Relaxed surfaces of Mo2Ti4Si5 (Ibam)

Miller indices refer to the conventional cell with roughly a = 7.8 Å, b = 16.6 Å, c = 5.1 Å. A slab's termination, or an adsorbate's site, needn't be the most stable one. Unless it was free, the lattice is the bulk crystal's, which may come from another functional.

A (010) slab (8 Mo, 20 Si and 16 Ti atoms), relaxed in RPBE:
44
Lattice="5.1324 0 0 0 15.6444 0 0 0 22.9997" pbc="T T F"
Si 1.317 0.217 7.765
Si 3.815 0.217 7.765
Si 2.566 2.502 8.143
Si 2.566 10.926 8.225
Si 0 12.653 8.206
Si 0 4.937 8.329
Ti 0 10.082 8.278
Ti 0 2.337 8.415
Ti 2.566 5.052 8.414
Ti 2.566 13.694 8.366
Ti 0 14.718 9.825
Ti 0 6.872 9.945
Ti 2.566 8.856 9.882
Ti 2.566 0.87 10.106
Mo 1.276 11.772 10.381
Mo 3.857 11.772 10.381
Mo 1.291 3.853 10.558
Mo 3.841 3.853 10.558
Si 2.566 6.301 10.721
Si 0 9.388 10.679
Si 0 1.502 10.891
Si 2.566 14.042 10.9
Si 2.566 10.232 12.108
Si 0 13.336 12.1
Si 2.566 2.346 12.321
Si 0 5.432 12.278
Mo 1.275 7.88 12.442
Mo 3.858 7.88 12.442
Mo 1.291 15.605 12.619
Mo 3.842 15.605 12.619
Ti 0 10.863 12.894
Ti 0 2.877 13.118
Ti 2.566 4.861 13.055
Ti 2.566 12.66 13.174
Ti 0 6.681 14.586
Ti 2.566 9.396 14.585
Ti 0 13.683 14.634
Ti 2.566 1.651 14.721
Si 2.566 6.796 14.671
Si 0 0.807 14.775
Si 2.566 14.725 14.793
Si 0 9.231 14.857
Si 1.249 11.516 15.235
Si 3.883 11.516 15.235

A (010) slab with H added as an adsorbate (1 H, 8 Mo, 20 Si and 16 Ti atoms), relaxed in RPBE with the first 26 atoms held:
45
Lattice="5.1324 0 0 0 15.6444 0 0 0 22.9997" pbc="T T F"
Si 1.317 0.217 6.515
Si 3.815 0.217 6.515
Si 2.566 2.502 6.893
Ti 0 10.082 7.028
Si 2.566 10.926 6.975
Si 0 12.653 6.956
Si 0 4.937 7.079
Ti 2.566 13.694 7.116
Ti 0 2.337 7.165
Ti 2.566 5.052 7.164
Ti 2.566 8.856 8.632
Ti 0 14.718 8.575
Ti 0 6.872 8.695
Ti 2.566 0.87 8.856
Mo 1.276 11.772 9.131
Mo 3.857 11.772 9.131
Mo 1.291 3.853 9.308
Mo 3.841 3.853 9.308
Si 0 9.388 9.429
Si 2.566 6.301 9.471
Si 0 1.502 9.641
Si 2.566 14.042 9.65
Si 0 13.336 10.85
Si 2.566 10.232 10.858
Si 0 5.432 11.028
Si 2.566 2.346 11.071
Mo 1.278 7.889 11.191
Mo 3.861 7.881 11.187
Mo 3.84 15.595 11.308
Mo 1.288 15.633 11.453
Ti 0.021 10.857 11.643
Ti 5.117 2.892 11.935
Ti 2.507 4.821 11.882
Ti 2.61 12.657 11.935
H 1.372 3.552 13.169
Ti 5.125 6.715 13.343
Ti 2.629 9.423 13.33
Ti 2.196 1.693 13.419
Si 2.57 6.838 13.396
Ti 0.131 13.72 13.377
Si 4.768 0.768 13.581
Si 0.059 9.263 13.643
Si 2.797 14.775 13.578
Si 1.314 11.518 13.987
Si 3.963 11.545 13.984

A (010) slab with H added as an adsorbate (1 H, 8 Mo, 20 Si and 16 Ti atoms), relaxed in RPBE with the first 26 atoms held:
45
Lattice="5.1324 0 0 0 15.6444 0 0 0 22.9997" pbc="T T F"
Si 1.317 0.217 6.515
Si 3.815 0.217 6.515
Si 2.566 2.502 6.893
Ti 0 10.082 7.028
Si 2.566 10.926 6.975
Si 0 12.653 6.956
Si 0 4.937 7.079
Ti 2.566 13.694 7.116
Ti 0 2.337 7.165
Ti 2.566 5.052 7.164
Ti 2.566 8.856 8.632
Ti 0 14.718 8.575
Ti 0 6.872 8.695
Ti 2.566 0.87 8.856
Mo 1.276 11.772 9.131
Mo 3.857 11.772 9.131
Mo 1.291 3.853 9.308
Mo 3.841 3.853 9.308
Si 0 9.388 9.429
Si 2.566 6.301 9.471
Si 0 1.502 9.641
Si 2.566 14.042 9.65
Si 0 13.336 10.85
Si 2.566 10.232 10.858
Si 0 5.432 11.028
Si 2.566 2.346 11.071
Mo 1.268 7.883 11.189
Mo 3.852 7.889 11.196
Mo 1.269 15.601 11.329
Mo 3.828 15.628 11.421
Ti 5.117 10.862 11.643
Ti 2.546 4.798 11.905
Ti 2.531 12.676 11.948
Ti 0.06 2.893 11.955
H 1.572 3.527 13.185
Ti 5.12 6.698 13.343
Ti 2.52 9.415 13.333
Ti 2.707 1.801 13.448
Si 2.557 6.835 13.397
Ti 5.028 13.701 13.382
Si 0.167 0.765 13.554
Si 5.089 9.248 13.624
Si 2.369 14.832 13.573
Si 1.189 11.535 13.987
Si 3.831 11.514 13.988

A (010) slab with OH added as an adsorbate (1 H, 8 Mo, 1 O, 20 Si and 16 Ti atoms), relaxed in RPBE with the first 26 atoms held:
46
Lattice="5.1324 0 0 0 15.6444 0 0 0 22.9997" pbc="T T F"
Si 1.317 0.217 6.515
Si 3.815 0.217 6.515
Si 2.566 2.502 6.893
Ti 0 10.082 7.028
Si 2.566 10.926 6.975
Si 0 12.653 6.956
Si 0 4.937 7.079
Ti 2.566 13.694 7.116
Ti 0 2.337 7.165
Ti 2.566 5.052 7.164
Ti 2.566 8.856 8.632
Ti 0 14.718 8.575
Ti 0 6.872 8.695
Ti 2.566 0.87 8.856
Mo 1.276 11.772 9.131
Mo 3.857 11.772 9.131
Mo 1.291 3.853 9.308
Mo 3.841 3.853 9.308
Si 0 9.388 9.429
Si 2.566 6.301 9.471
Si 0 1.502 9.641
Si 2.566 14.042 9.65
Si 0 13.336 10.85
Si 2.566 10.232 10.858
Si 0 5.432 11.028
Si 2.566 2.346 11.071
Mo 1.281 7.9 11.126
Mo 3.855 7.885 11.122
Mo 3.837 15.598 11.305
Mo 1.288 15.627 11.437
Ti 0.023 10.818 11.715
Ti 5.131 2.887 11.94
Ti 2.612 12.657 11.901
Ti 2.49 4.825 11.97
Ti 5.122 7.076 13.311
Ti 2.629 9.524 13.337
Ti 2.192 1.68 13.416
Si 2.563 6.955 13.369
Ti 0.151 13.785 13.39
O 1.446 3.637 13.514
Si 4.732 0.755 13.595
Si 2.793 14.759 13.567
Si 0.063 9.535 14.036
Si 1.332 11.641 14.036
Si 3.965 11.674 14.032
H 1.039 4.103 14.262

A (010) slab with OH added as an adsorbate (1 H, 8 Mo, 1 O, 20 Si and 16 Ti atoms), relaxed in RPBE with the first 26 atoms held:
46
Lattice="5.1324 0 0 0 15.6444 0 0 0 22.9997" pbc="T T F"
Si 1.317 0.217 6.515
Si 3.815 0.217 6.515
Si 2.566 2.502 6.893
Ti 0 10.082 7.028
Si 2.566 10.926 6.975
Si 0 12.653 6.956
Si 0 4.937 7.079
Ti 2.566 13.694 7.116
Ti 0 2.337 7.165
Ti 2.566 5.052 7.164
Ti 2.566 8.856 8.632
Ti 0 14.718 8.575
Ti 0 6.872 8.695
Ti 2.566 0.87 8.856
Mo 1.276 11.772 9.131
Mo 3.857 11.772 9.131
Mo 1.291 3.853 9.308
Mo 3.841 3.853 9.308
Si 0 9.388 9.429
Si 2.566 6.301 9.471
Si 0 1.502 9.641
Si 2.566 14.042 9.65
Si 0 13.336 10.85
Si 2.566 10.232 10.858
Si 0 5.432 11.028
Si 2.566 2.346 11.071
Mo 1.28 7.89 11.19
Mo 3.863 7.881 11.185
Mo 3.842 15.61 11.309
Mo 1.287 15.611 11.369
Ti 0.015 10.86 11.642
Ti 2.557 4.873 11.794
Ti 5.108 2.855 11.862
Ti 2.6 12.676 11.947
Ti 0.006 6.712 13.331
Ti 2.614 9.402 13.334
Si 2.574 6.809 13.407
Ti 0.094 13.702 13.38
Si 4.948 0.748 13.502
Si 2.742 14.823 13.546
Ti 2.369 1.78 13.632
Si 0.046 9.256 13.636
Si 1.301 11.511 13.98
Si 3.941 11.531 13.985
O 2.518 2.619 15.237
H 3.07 2.798 16.008

A (010) slab with OH added as an adsorbate (1 H, 8 Mo, 1 O, 20 Si and 16 Ti atoms), relaxed in RPBE with the first 26 atoms held:
46
Lattice="5.1324 0 0 0 15.6444 0 0 0 22.9997" pbc="T T F"
Si 1.317 0.217 6.515
Si 3.815 0.217 6.515
Si 2.566 2.502 6.893
Ti 0 10.082 7.028
Si 2.566 10.926 6.975
Si 0 12.653 6.956
Si 0 4.937 7.079
Ti 2.566 13.694 7.116
Ti 0 2.337 7.165
Ti 2.566 5.052 7.164
Ti 2.566 8.856 8.632
Ti 0 14.718 8.575
Ti 0 6.872 8.695
Ti 2.566 0.87 8.856
Mo 1.276 11.772 9.131
Mo 3.857 11.772 9.131
Mo 1.291 3.853 9.308
Mo 3.841 3.853 9.308
Si 0 9.388 9.429
Si 2.566 6.301 9.471
Si 0 1.502 9.641
Si 2.566 14.042 9.65
Si 0 13.336 10.85
Si 2.566 10.232 10.858
Si 0 5.432 11.028
Si 2.566 2.346 11.071
Mo 1.288 7.896 11.123
Mo 3.864 7.888 11.118
Mo 3.851 15.605 11.306
Mo 1.294 15.628 11.4
Ti 0.02 10.817 11.722
Ti 5.1 2.842 11.82
Ti 2.611 12.684 11.914
Ti 2.528 4.798 12.063
Si 2.592 7.013 13.345
Ti 0.025 7.101 13.325
Ti 2.628 9.562 13.346
Ti 0.14 13.823 13.389
Ti 2.264 1.814 13.461
Si 4.837 0.818 13.551
Si 2.786 14.839 13.563
O 2.362 3.773 13.907
Si 1.325 11.677 14.036
Si 3.962 11.708 14.038
Si 0.062 9.57 14.067
H 2.537 4.278 14.717

A (010) slab (8 Mo, 20 Si and 16 Ti atoms), relaxed in RPBE with the first 26 atoms held:
44
Lattice="5.1324 0 0 0 15.6444 0 0 0 22.9997" pbc="T T F"
Si 1.317 0.217 6.515
Si 3.815 0.217 6.515
Si 2.566 2.502 6.893
Ti 0 10.082 7.028
Si 2.566 10.926 6.975
Si 0 12.653 6.956
Si 0 4.937 7.079
Ti 2.566 13.694 7.116
Ti 0 2.337 7.165
Ti 2.566 5.052 7.164
Ti 2.566 8.856 8.632
Ti 0 14.718 8.575
Ti 0 6.872 8.695
Ti 2.566 0.87 8.856
Mo 1.276 11.772 9.131
Mo 3.857 11.772 9.131
Mo 1.291 3.853 9.308
Mo 3.841 3.853 9.308
Si 0 9.388 9.429
Si 2.566 6.301 9.471
Si 0 1.502 9.641
Si 2.566 14.042 9.65
Si 0 13.336 10.85
Si 2.566 10.232 10.858
Si 0 5.432 11.028
Si 2.566 2.346 11.071
Mo 1.283 7.889 11.195
Mo 3.865 7.877 11.189
Mo 3.842 15.586 11.305
Mo 1.292 15.626 11.44
Ti 0.02 10.859 11.643
Ti 2.553 4.888 11.792
Ti 5.099 2.879 11.872
Ti 2.61 12.654 11.921
Ti 0.003 6.686 13.336
Ti 2.632 9.413 13.332
Si 2.574 6.811 13.417
Ti 0.135 13.711 13.377
Ti 2.174 1.571 13.451
Si 4.8 0.777 13.559
Si 0.06 9.234 13.611
Si 2.788 14.734 13.58
Si 1.32 11.512 13.98
Si 3.962 11.544 13.985
